Relaxed surfaces of Ti3Al5 (Cmmm)

Miller indices refer to the conventional cell with roughly a = 8.1 Å, b = 7.9 Å, c = 3.9 Å. A slab's termination, or an adsorbate's site, needn't be the most stable one. Unless it was free, the lattice is the bulk crystal's, which may come from another functional.

A (221) slab (25 Al and 15 Ti atoms, net moment 9.4 μB), relaxed in r2SCAN:
40
Lattice="5.7087 0 0 0.2034 9.6636 0 0 0 23.9776" pbc="T T F"
Al 4.228 0.741 7.284
Al 2.853 3.131 7.268
Al 1.477 5.561 7.314
Al 2.891 7.964 7.276
Al 5.777 7.983 7.296
Ti 5.727 3.166 7.385
Ti 1.329 0.705 7.548
Ti 4.301 5.584 7.483
Al 4.226 3.881 9.644
Ti 5.7 6.269 9.644
Al 2.75 1.46 9.703
Al 5.566 1.456 9.694
Ti 1.367 3.819 9.727
Al 2.83 6.289 9.665
Al 1.426 8.667 9.699
Ti 4.291 8.73 9.679
Al 4.274 7.053 11.949
Al 1.232 2.17 12.029
Ti 4.085 2.229 11.965
Al 2.753 4.611 11.989
Al 5.607 4.611 11.989
Ti 1.42 6.994 12.013
Al 2.854 9.443 11.989
Ti 5.709 9.443 11.989
Ti 1.214 0.493 14.299
Al 4.079 0.555 14.278
Al 2.675 2.933 14.312
Ti 5.514 2.954 14.334
Al 1.28 5.342 14.333
Ti 4.138 5.403 14.25
Al 2.755 7.763 14.275
Al 5.648 7.767 14.283
Ti 4.176 8.517 16.43
Ti 1.204 3.639 16.495
Ti 5.487 6.057 16.593
Al 5.437 1.239 16.682
Al 2.614 1.258 16.701
Al 4.029 3.662 16.664
Al 2.653 6.091 16.71
Al 1.278 8.482 16.694

A (010) slab (15 Al and 9 Ti atoms, net moment 5.3 μB), relaxed in r2SCAN with the first 8 atoms held:
24
Lattice="3.8999 0 0 0 8.2159 0 0 0 24.6688" pbc="T T F"
Ti 1.95 4.108 11.314
Ti 1.95 0 11.431
Al 0 2.054 11.373
Al 0 6.162 11.373
Al 0 0 13.355
Al 1.95 2.114 13.355
Ti 0 4.108 13.355
Al 1.95 6.102 13.355
Al 0 2.085 7.393
Al 0 6.131 7.393
Ti 1.95 0 7.464
Ti 1.95 4.108 7.496
Ti 0 0 9.347
Al 1.95 2.029 9.366
Al 0 4.108 9.375
Al 1.95 6.187 9.366
Ti 1.95 4.108 15.321
Ti 1.95 0 15.354
Al 0 2.057 15.367
Al 0 6.158 15.367
Al 1.95 2.092 17.325
Al 0 4.108 17.257
Al 1.95 6.124 17.325
Ti 0 0 17.441

A (111) slab (20 Al and 12 Ti atoms, net moment 6.3 μB), relaxed in r2SCAN with the first 12 atoms held:
32
Lattice="5.7087 0 0 0.2034 6.9107 0 0 0 26.7971" pbc="T T F"
Al 1.435 6.645 11.398
Ti 4.292 6.714 11.351
Al 2.753 2.047 12.179
Al 5.607 2.047 12.179
Ti 1.417 4.29 13.008
Al 4.274 4.359 12.961
Al 2.854 6.603 13.789
Ti 5.709 6.603 13.789
Al 1.232 1.935 14.617
Ti 4.088 2.005 14.57
Al 2.753 4.248 15.399
Al 5.607 4.248 15.399
Al 2.938 2.322 7.332
Ti 0.091 2.183 7.431
Al 1.52 4.49 8.114
Ti 4.381 4.441 8.268
Al 2.93 6.803 8.738
Al 5.786 6.725 8.939
Ti 1.393 2.068 9.802
Al 4.252 2.122 9.756
Al 2.857 4.406 10.558
Ti 5.712 4.389 10.56
Ti 1.408 6.485 16.204
Al 4.28 6.546 16.209
Al 2.67 1.898 17.018
Ti 5.51 1.901 17.006
Ti 4.145 4.197 17.792
Al 1.275 4.198 17.887
Al 2.788 6.461 18.719
Al 5.609 6.467 18.693
Ti 1.136 1.839 19.256
Al 3.997 1.844 19.384

A (331) slab (35 Al and 21 Ti atoms, net moment 12.9 μB), relaxed in r2SCAN with the first 20 atoms held:
56
Lattice="5.7087 0 0 0.2034 13.0166 0 0 0 26.2757" pbc="T T F"
Al 1.232 3.364 11.233
Ti 4.088 3.401 11.158
Al 2.651 1.005 11.623
Ti 5.505 1.005 11.623
Al 4.274 11.662 12.013
Ti 1.417 11.625 12.088
Al 2.753 9.266 12.478
Al 5.607 9.266 12.478
Al 1.232 6.87 12.943
Ti 4.088 6.907 12.867
Al 2.651 4.51 13.333
Ti 5.505 4.51 13.333
Al 4.07 2.151 13.723
Ti 1.214 2.114 13.798
Al 2.753 12.771 14.187
Al 5.607 12.771 14.187
Ti 4.088 10.412 14.577
Al 1.232 10.375 14.652
Al 2.651 8.016 15.042
Ti 5.505 8.016 15.042
Al 2.789 11.735 7.415
Al 5.727 11.774 7.395
Al 1.442 9.393 7.711
Ti 4.28 9.427 7.878
Al 2.84 6.976 8.102
Ti 5.718 7.04 8.199
Al 4.226 4.628 8.523
Ti 1.322 4.631 8.798
Al 2.665 2.226 8.962
Al 5.563 2.232 8.97
Al 1.405 12.893 9.457
Ti 4.263 12.897 9.507
Al 2.808 10.505 9.922
Ti 5.684 10.485 9.91
Al 4.216 8.128 10.3
Ti 1.357 8.083 10.405
Al 2.748 5.76 10.779
Al 5.562 5.754 10.769
Al 4.072 5.673 15.447
Ti 1.21 5.616 15.47
Al 2.549 3.268 15.877
Al 5.443 3.268 15.889
Ti 3.93 0.93 16.245
Al 1.076 0.886 16.348
Al 2.672 11.494 16.828
Ti 5.506 11.537 16.816
Ti 1.192 9.1 17.086
Al 4.055 9.132 17.239
Al 2.613 6.806 17.704
Al 5.437 6.775 17.68
Ti 3.969 4.388 17.862
Al 1.071 4.396 18.127
Ti 5.299 1.976 18.451
Al 2.454 2.052 18.536
Ti 1.231 12.693 18.796
Al 4.029 12.707 18.904

A (100) slab (15 Al and 9 Ti atoms, net moment 4.9 μB), relaxed in r2SCAN with the first 8 atoms held:
24
Lattice="3.8999 0 0 0 7.9282 0 0 0 25.0297" pbc="T T F"
Al 0 1.982 11.518
Al 1.95 3.964 11.458
Al 0 5.946 11.518
Al 1.95 0 11.578
Ti 0 0 13.572
Ti 1.95 2.041 13.572
Al 0 3.964 13.572
Ti 1.95 5.888 13.572
Al 1.95 0 7.428
Al 0 1.941 7.523
Al 1.95 3.964 7.533
Al 0 5.988 7.523
Ti 0 3.964 9.385
Al 0 0 9.529
Ti 1.95 1.897 9.486
Ti 1.95 6.031 9.486
Al 1.95 0 15.544
Al 0 1.993 15.613
Al 0 5.935 15.613
Al 1.95 3.964 15.68
Ti 1.95 1.927 17.546
Ti 1.95 6.001 17.546
Al 0 0 17.639
Ti 0 3.964 17.693

A (001) slab (15 Al and 9 Ti atoms, net moment 4.3 μB), relaxed in r2SCAN with the first 8 atoms held:
24
Lattice="5.7087 0 0 -0.2034 5.7051 0 0 0 24.4498" pbc="T T F"
Ti 0 0 11.25
Al 2.854 0 11.25
Al -0.102 2.853 11.25
Al 2.753 2.853 11.25
Al 4.274 1.385 13.2
Ti 1.417 1.468 13.2
Ti 4.088 4.237 13.2
Al 1.232 4.32 13.2
Ti 0 0 7.283
Al 2.854 0 7.341
Al -0.102 2.853 7.341
Al 2.753 2.853 7.364
Ti 1.382 1.432 9.3
Al 4.262 1.396 9.268
Al 1.244 4.309 9.268
Ti 4.123 4.273 9.3
Ti 0 0 15.18
Al 2.854 0 15.18
Al -0.102 2.853 15.18
Al 2.753 2.853 15.162
Ti 1.374 1.424 17.036
Ti 4.131 4.281 17.036
Al 4.243 1.414 17.132
Al 1.262 4.291 17.132

A (111) slab (40 Al and 24 Ti atoms, net moment 12.8 μB), relaxed in r2SCAN:
64
Lattice="5.7087 0 0 0.4069 13.8213 0 0 0 27.5782" pbc="T T F"
Al 3.149 9.214 7.352
Ti 0.31 9.078 7.451
Al 1.73 11.39 8.117
Al 1.474 4.453 8.195
Ti 4.321 4.453 8.316
Ti 4.602 11.334 8.284
Al 2.884 6.795 8.734
Al 3.138 13.654 8.85
Al 5.732 6.708 8.946
Al 6.022 13.66 8.865
Al 4.224 2.094 9.678
Ti 1.357 2.103 9.767
Ti 1.585 8.975 9.823
Al 4.447 9.024 9.772
Al 2.811 4.383 10.561
Ti 5.67 4.391 10.574
Al 3.068 11.323 10.563
Ti 5.932 11.291 10.563
Al 1.404 6.637 11.373
Ti 4.245 6.707 11.37
Al 1.647 13.571 11.358
Ti 4.515 13.623 11.361
Al 2.748 2.049 12.163
Al 5.599 2.032 12.16
Al 5.794 8.942 12.199
Al 2.93 8.952 12.203
Ti 1.413 4.295 13.017
Al 4.261 4.354 12.987
Ti 1.645 11.212 12.998
Al 4.491 11.272 12.963
Al 2.831 6.598 13.806
Ti 5.691 6.603 13.793
Al 3.081 13.518 13.773
Ti 5.93 13.513 13.785
Al 1.244 1.94 14.591
Ti 4.092 2 14.562
Al 1.421 8.844 14.615
Ti 4.268 8.904 14.58
Al 2.757 4.246 15.416
Al 5.615 4.262 15.418
Al 2.982 11.163 15.376
Al 5.827 11.174 15.379
Ti 1.397 6.493 16.217
Al 4.265 6.545 16.22
Ti 1.667 13.409 16.208
Al 4.508 13.479 16.206
Al 2.694 1.912 17.017
Ti 5.544 1.903 17.004
Al 2.844 8.793 17.015
Ti 5.689 8.825 17.015
Ti 4.148 4.191 17.811
Al 1.465 11.091 17.806
Ti 4.327 11.141 17.755
Al 1.281 4.2 17.9
Al 5.888 13.407 18.632
Al 2.774 6.461 18.728
Al 5.599 6.455 18.713
Al 3.028 13.32 18.844
Ti 1.184 1.841 19.262
Ti 1.311 8.782 19.295
Al 4.031 1.841 19.383
Al 4.182 8.726 19.462
Ti 5.602 11.038 20.127
Al 2.763 10.901 20.226

A (110) slab (20 Al and 12 Ti atoms, net moment 8.2 μB), relaxed in r2SCAN:
32
Lattice="5.7087 0 0 0 7.7998 0 0 0 26.1101" pbc="T T F"
Al 0.211 0 7.401
Al 3.101 0 7.442
Al 4.5 1.949 8.681
Al 4.5 5.851 8.681
Ti 1.626 1.884 8.853
Ti 1.626 5.916 8.853
Ti 0.206 3.9 10.132
Al 3.079 3.9 10.096
Ti 0.237 0 10.222
Al 3.122 0 10.225
Al 1.66 1.965 11.61
Al 1.66 5.835 11.61
Ti 4.504 1.963 11.674
Ti 4.504 5.837 11.674
Al 0.301 3.9 13.044
Al 3.145 3.9 13.032
Al 0.309 0 13.066
Al 3.174 0 13.078
Ti 1.815 1.937 14.436
Ti 1.815 5.863 14.436
Al 4.659 1.935 14.5
Al 4.659 5.865 14.5
Ti 0.374 3.9 15.888
Al 3.197 3.9 15.885
Ti 0.404 0 15.978
Al 3.24 0 16.014
Ti 4.693 2.016 17.257
Ti 4.693 5.783 17.257
Al 1.819 1.951 17.429
Al 1.819 5.849 17.429
Al 0.399 3.9 18.709
Al 3.218 3.9 18.668

A (331) slab (35 Al and 21 Ti atoms, net moment 12.7 μB), relaxed in r2SCAN with the first 20 atoms held:
56
Lattice="5.7087 0 0 0.2034 13.0166 0 0 0 26.2751" pbc="T T F"
Ti 1.214 2.114 11.234
Al 4.07 2.151 11.159
Al 2.753 12.771 11.623
Al 5.607 12.771 11.623
Ti 4.088 10.412 12.013
Al 1.232 10.375 12.088
Al 2.651 8.016 12.478
Ti 5.505 8.016 12.478
Ti 1.214 5.619 12.943
Al 4.07 5.656 12.868
Al 2.549 3.26 13.333
Al 5.404 3.26 13.333
Ti 3.885 0.901 13.722
Al 1.028 0.864 13.797
Al 2.651 11.521 14.187
Ti 5.505 11.521 14.187
Al 4.07 9.161 14.577
Ti 1.214 9.125 14.652
Al 2.549 6.765 15.042
Al 5.404 6.765 15.042
Al 2.855 10.435 7.414
Ti 5.764 10.526 7.382
Al 4.231 8.142 7.689
Ti 1.307 8.167 7.954
Al 2.69 5.741 8.115
Al 5.574 5.762 8.122
Al 1.279 3.388 8.551
Ti 4.113 3.427 8.724
Al 2.658 0.995 8.94
Ti 5.55 1.05 9.031
Al 4.255 11.69 9.384
Ti 1.371 11.57 9.563
Al 5.548 9.268 9.922
Al 2.749 9.244 9.955
Ti 4.101 6.902 10.343
Al 1.23 6.862 10.368
Al 2.643 4.516 10.749
Ti 5.512 4.489 10.733
Ti 3.927 4.432 15.419
Al 1.073 4.403 15.511
Al 2.474 2.018 15.904
Ti 5.317 2.057 15.911
Ti 1.216 12.635 16.302
Al 4.087 12.698 16.295
Al 2.565 10.255 16.818
Al 5.447 10.278 16.783
Ti 3.95 7.902 17.041
Al 1.06 7.866 17.284
Ti 5.283 5.49 17.619
Al 2.455 5.549 17.726
Ti 1.008 3.102 17.93
Al 3.836 3.15 18.093
Al 2.436 0.803 18.535
Al 5.259 0.771 18.511
Ti 4.015 11.481 18.724
Al 1.176 11.467 18.955

A (112) slab (30 Al and 18 Ti atoms, net moment 10 μB), relaxed in r2SCAN with the first 20 atoms held:
48
Lattice="5.7087 0 0 0.4069 12.0582 0 0 0 26.2458" pbc="T T F"
Al 3.058 7.921 11.04
Ti 5.912 7.921 11.04
Ti 1.417 0.502 11.515
Al 4.274 0.582 11.488
Al 2.956 5.222 11.963
Al 5.81 5.222 11.963
Al 1.638 9.862 12.438
Ti 4.495 9.941 12.411
Al 2.854 2.523 12.885
Ti 5.709 2.523 12.885
Al 4.477 7.241 13.333
Ti 1.62 7.162 13.36
Al 3.16 11.882 13.808
Al 6.014 11.882 13.808
Al 1.435 4.464 14.283
Ti 4.292 4.543 14.256
Al 3.058 9.182 14.731
Ti 5.912 9.182 14.731
Ti 1.417 1.764 15.206
Al 4.274 1.843 15.178
Ti 0.358 6.526 7.436
Al 3.193 6.675 7.374
Al 5.805 3.908 8.308
Al 2.893 4.005 8.276
Al 1.747 8.625 8.703
Ti 4.602 8.535 8.826
Ti 5.711 1.233 9.153
Al 2.845 1.32 9.18
Ti 1.603 5.907 9.728
Al 4.482 5.919 9.663
Al 3.17 10.692 9.936
Al 6.005 10.6 10.077
Al 1.44 3.193 10.583
Ti 4.313 3.247 10.584
Al 2.956 6.493 15.646
Al 5.808 6.503 15.662
Ti 4.552 11.186 16.095
Al 1.678 11.14 16.229
Al 2.857 3.795 16.574
Ti 5.694 3.809 16.582
Ti 1.576 8.433 16.963
Al 4.438 8.499 17.032
Al 2.795 1.086 17.594
Al 5.595 1.099 17.565
Ti 4.323 5.764 17.878
Al 1.461 5.797 17.956
Ti 1.331 3.169 18.717
Al 4.191 3.114 18.858
